Relaxed point defects in GaAlAsP (R3m)

Each is one defect in a periodic cell, named by the atoms that it adds and removes. Nearby atoms may have rearranged, and its site needn't be the most stable one. Unless it was free, the lattice is the bulk crystal's, which may come from another functional.

One interstitial Br atom (Al12As12BrGa12P12, charge -1), relaxed in r2SCAN:
49
Lattice="-7.875 2.2733 -6.4316 -1.9688 -7.9566 -6.4316 -9.8438 1.1367 6.4316" pbc="T T T"
Al -9.829 -3.43 -9.72
As -11.799 -4.564 -8.937
As -7.859 -4.541 -8.883
Ga -3.988 -4.591 -6.452
Ga -15.743 -4.527 -6.476
Ga -11.789 -4.489 -6.502
Ga -5.965 -1.168 -6.453
Ga -7.884 -4.557 -6.428
Ga -19.605 -4.504 -6.37
Ga -13.799 -1.147 -6.405
Ga -9.85 -1.162 -6.344
P -13.749 -5.552 -5.79
P -9.851 -5.689 -5.707
P -15.763 -2.288 -5.674
P -11.827 -2.269 -5.656
P -9.803 1.154 -5.688
P -5.926 -5.692 -5.64
P -7.89 -2.294 -5.641
Al -13.773 -5.688 -3.291
Al -9.792 -5.659 -3.333
Al -5.894 -5.682 -3.291
Al -15.751 -2.278 -3.31
Al -11.831 -2.313 -3.313
Al -7.865 -2.269 -3.292
Al -13.821 1.133 -3.313
Al -9.845 1.131 -3.348
Al -5.912 1.154 -3.287
Al -3.963 -2.292 -3.244
As -11.824 -0.011 -2.589
As -7.854 -6.826 -2.488
As -13.791 -3.42 -2.462
As -9.834 -3.397 -2.488
As -15.76 -0.011 -2.463
As -7.879 0.013 -2.503
As -5.938 -3.431 -2.416
As -1.974 -3.544 -2.299
As -4.052 0.056 -2.298
Ga -11.799 0.002 -0.165
Ga -7.812 -0.012 -0.068
Ga -9.817 -3.423 -0.045
Ga -3.956 0.002 0.088
P -9.711 -1.184 0.64
P -13.916 -1.22 0.679
P -11.802 -4.501 0.781
P -5.908 -1.152 0.775
P -15.702 2.25 0.782
Br -11.83 -0.014 2.354
Al -9.84 -1.134 3.139
As -9.703 1.212 4.088

One interstitial Br atom (Al12As12BrGa12P12, charge +1), loosely relaxed in r2SCAN:
49
Lattice="-7.875 2.2733 -6.4316 -1.9688 -7.9566 -6.4316 -9.8438 1.1367 6.4316" pbc="T T T"
Al -9.838 -3.385 -9.719
As -11.842 -4.493 -8.881
As -7.949 -4.599 -8.801
Ga -15.76 -4.595 -6.402
Ga -7.893 -4.572 -6.371
Ga -11.801 -4.529 -6.426
Ga -3.92 -4.548 -6.377
Ga -9.802 -1.111 -6.442
Ga -13.958 -1.222 -6.179
P -13.752 -5.662 -5.67
P -11.821 -2.257 -5.664
P -7.846 -2.274 -5.683
P -9.803 1.151 -5.681
P -9.852 -5.683 -5.638
P -5.911 -5.681 -5.636
P -15.882 -2.373 -5.505
Al -3.219 -1.863 -3.569
Al -8.05 -2.154 -3.363
Al -6.071 -5.866 -3.285
Al -9.847 -5.696 -3.284
Al -13.705 -5.559 -3.304
Al -11.823 -2.245 -3.294
Al -13.707 1.03 -3.327
Al -5.88 1.131 -3.312
Al -9.761 1.205 -3.322
Al -15.843 -2.345 -3.171
As -1.594 -3.386 -2.474
As -11.683 0.032 -2.499
As -3.846 0.152 -2.452
As -7.986 -6.994 -2.421
As -9.9 -3.434 -2.414
As -13.777 -3.339 -2.399
As -15.639 -0.063 -2.43
As -7.828 0.035 -2.44
Br -4.455 -3.384 -2.322
As -6.777 -3.778 -2.167
Ga -11.722 0.046 -0.079
Ga -11.793 -6.806 -0.005
Ga -15.717 0.025 0.017
Ga -7.834 0.013 0.005
Ga -3.895 -0.009 0.004
Ga -9.863 -3.41 0.056
P -5.883 -1.162 0.737
P -13.687 -1.083 0.67
P -9.783 -1.121 0.743
P -11.817 -4.548 0.79
P -15.758 2.267 0.775
Al -9.568 -1.057 3.093
As -9.836 1.172 3.987

One interstitial Br atom (Al12As12BrGa12P12, atomic moments summing to 0.5 μB), relaxed in r2SCAN:
49
Lattice="-7.875 2.2733 -6.4316 -1.9688 -7.9566 -6.4316 -9.8438 1.1367 6.4316" pbc="T T T"
Al -9.808 -3.432 -9.748
As -11.766 -4.565 -8.913
As -7.852 -4.609 -8.887
Ga -11.748 -4.554 -6.483
Ga -15.755 -4.581 -6.45
Ga -7.855 -4.611 -6.415
Ga -13.806 -1.185 -6.371
Ga -5.973 -1.217 -6.42
Ga -9.855 -1.149 -6.416
P -13.723 -5.694 -5.8
P -9.824 -5.727 -5.666
P -15.765 -2.336 -5.669
P -11.806 -2.299 -5.669
P -5.856 -5.598 -5.585
P -7.913 -2.337 -5.646
P -9.707 1.073 -5.577
Al -13.59 -5.62 -3.463
Al -3.924 -2.42 -3.49
Al -5.983 1.157 -3.485
As -3.835 0.013 -3.372
Al -9.813 -5.711 -3.303
Al -15.752 -2.324 -3.314
Al -11.784 -2.297 -3.305
Al -7.867 -2.313 -3.285
Al -5.875 -5.645 -3.24
Al -9.747 1.076 -3.233
Al -13.815 1.071 -3.112
As -13.761 -3.44 -2.502
As -1.975 -3.422 -2.456
As -7.849 -6.828 -2.449
As -9.828 -3.444 -2.448
As -5.879 -3.392 -2.401
As -15.808 -0.078 -2.407
As -7.798 -0.054 -2.394
As -11.764 -0.039 -2.448
Br -4.59 -0.451 -1.171
Ga -13.756 -3.491 -0.068
Ga -9.839 -3.451 -0.005
Ga -11.804 -0.055 -0.018
Ga -7.886 -0.06 0.066
P -13.796 -1.24 0.612
P -15.808 2.248 0.616
P -11.797 -4.58 0.741
P -9.864 -1.185 0.764
P -6.083 -1.283 1.014
Ga -3.899 -0.019 1.223
Al -9.849 -1.18 3.119
As -9.82 1.102 3.933
Ga -9.863 1.133 6.368
